Relaxed crystal structures

LiTaB4 (P6/mmm), relaxed in r2SCAN:
{"group": "P6/mmm", "cell": {"a": 3.018, "c": 7.01}, "sites": [["Li", "1a", 0, 0, 0], ["Ta", "1b", 0, 0, 0.5], ["B", "4h", "1/3", "2/3", 0.2615]]}

AlB3 (R-3m), relaxed in r2SCAN:
{"group": "R-3m", "cell": {"a": 5.165, "c": 9.39}, "sites": [["Al", "6c", 0, 0, 0.328], ["B", "18g", 0.3321, 0, 0.5]]}

LiNbB4 (Immm), relaxed in PBE:
{"group": "Immm", "cell": {"a": 3.036, "b": 5.226, "c": 6.778}, "sites": [["Li", "2a", 0, 0, 0], ["Nb", "2c", 0.5, 0.5, 0], ["B", "8l", 0, 0.3282, 0.2444]]}

LiNbB4 (Pmmm), relaxed in PBE:
{"group": "Pmmm", "cell": {"a": 3.058, "b": 5.259, "c": 3.309}, "sites": [["Li", "1a", 0, 0, 0], ["Nb", "1f", 0.5, 0.5, 0], ["B", "2n", 0, 0.3271, 0.5], ["B", "2p", 0.5, 0.1645, 0.5]]}

LiNbB4 (Pmmm), relaxed in r2SCAN:
{"group": "Pmmm", "cell": {"a": 3.052, "b": 5.249, "c": 3.312}, "sites": [["Li", "1a", 0, 0, 0], ["Nb", "1f", 0.5, 0.5, 0], ["B", "2n", 0, 0.3268, 0.5], ["B", "2p", 0.5, 0.165, 0.5]]}
